Relaxed surfaces of Ce3Ni3Sb4 (I-43d)

Miller indices refer to the conventional cell with roughly a = 9.6 Å. A slab's termination, or an adsorbate's site, needn't be the most stable one. Unless it was free, the lattice is the bulk crystal's, which may come from another functional.

A (110) slab (12 Ce, 12 Ni and 16 Sb atoms), relaxed in RPBE:
40
Lattice="8.3327 0 0 -2.7776 7.8562 0 0 0 29.1873" pbc="T T F"
Sb 5.704 0.012 7.933
Sb 2.312 3.281 8.704
Ce 4.77 5.298 8.809
Ni 4.747 2.231 8.866
Ni 2.134 5.829 9.48
Ce -0.603 1.981 9.568
Sb -0.457 5.308 9.932
Ce 3.497 0.521 10.38
Ni -2.123 7.268 10.573
Sb 5.117 3.24 11.24
Sb 3.662 7.195 11.179
Ni -0.674 3.486 11.978
Ce 2.057 4.459 12.011
Sb 0.963 1.406 12.302
Ni 3.48 1.989 12.916
Ce -2.094 5.926 12.876
Sb 0.941 7.256 13.516
Ce 6.246 1.5 13.744
Ni 3.45 6.409 13.759
Sb -0.077 3.965 14.587
Sb 4.09 3.965 14.6
Ce 2.079 1.5 15.443
Ni -0.717 6.409 15.429
Sb 5.108 7.256 15.671
Ni -0.686 1.989 16.271
Ce 2.072 5.926 16.312
Sb 5.129 1.406 16.886
Ni 3.492 3.486 17.209
Ce 6.224 4.459 17.176
Sb 0.951 3.24 17.947
Sb -0.505 7.195 18.008
Ni 2.044 7.268 18.615
Ce 7.663 0.521 18.807
Sb 3.71 5.308 19.255
Ce 3.563 1.981 19.619
Ni -2.032 5.829 19.707
Ni 0.581 2.231 20.322
Ce 0.603 5.298 20.379
Sb 6.478 3.281 20.483
Sb 1.538 0.012 21.255

A (110) slab with C added as an adsorbate (1 C, 12 Ce, 12 Ni and 16 Sb atoms), relaxed in RPBE with the first 31 atoms held:
41
Lattice="8.3327 0 0 -2.7776 7.8562 0 0 0 29.1873" pbc="T T F"
Sb 5.704 0.012 6.683
Sb 2.312 3.281 7.454
Ni 4.747 2.231 7.616
Ce 4.77 5.298 7.559
Ni 2.134 5.829 8.23
Ce -0.603 1.981 8.318
Sb -0.457 5.308 8.682
Ce 3.497 0.521 9.13
Ni -2.123 7.268 9.323
Sb 3.662 7.195 9.929
Sb 5.117 3.24 9.99
Ni -0.674 3.486 10.728
Ce 2.057 4.459 10.761
Sb 0.963 1.406 11.052
Ce -2.094 5.926 11.626
Ni 3.48 1.989 11.666
Sb 0.941 7.256 12.266
Ce 6.246 1.5 12.494
Ni 3.45 6.409 12.509
Sb -0.077 3.965 13.337
Sb 4.09 3.965 13.35
Ce 2.079 1.5 14.193
Ni -0.717 6.409 14.179
Sb 5.108 7.256 14.421
Ni -0.686 1.989 15.021
Ce 2.072 5.926 15.062
Sb 5.129 1.406 15.636
Ce 6.224 4.459 15.926
Ni 3.492 3.486 15.959
Sb 0.951 3.24 16.697
Sb -0.505 7.195 16.758
Ce 7.708 0.442 17.542
Ni 2.02 7.367 17.614
C 5.535 1.317 17.984
Sb 3.686 5.31 17.951
Ce 3.399 2.062 18.5
Ni -1.99 5.683 18.476
Ni 0.531 2.204 19.108
Ce 0.604 5.33 19.09
Sb 6.389 3.089 19.302
Sb -1.321 7.79 20.05
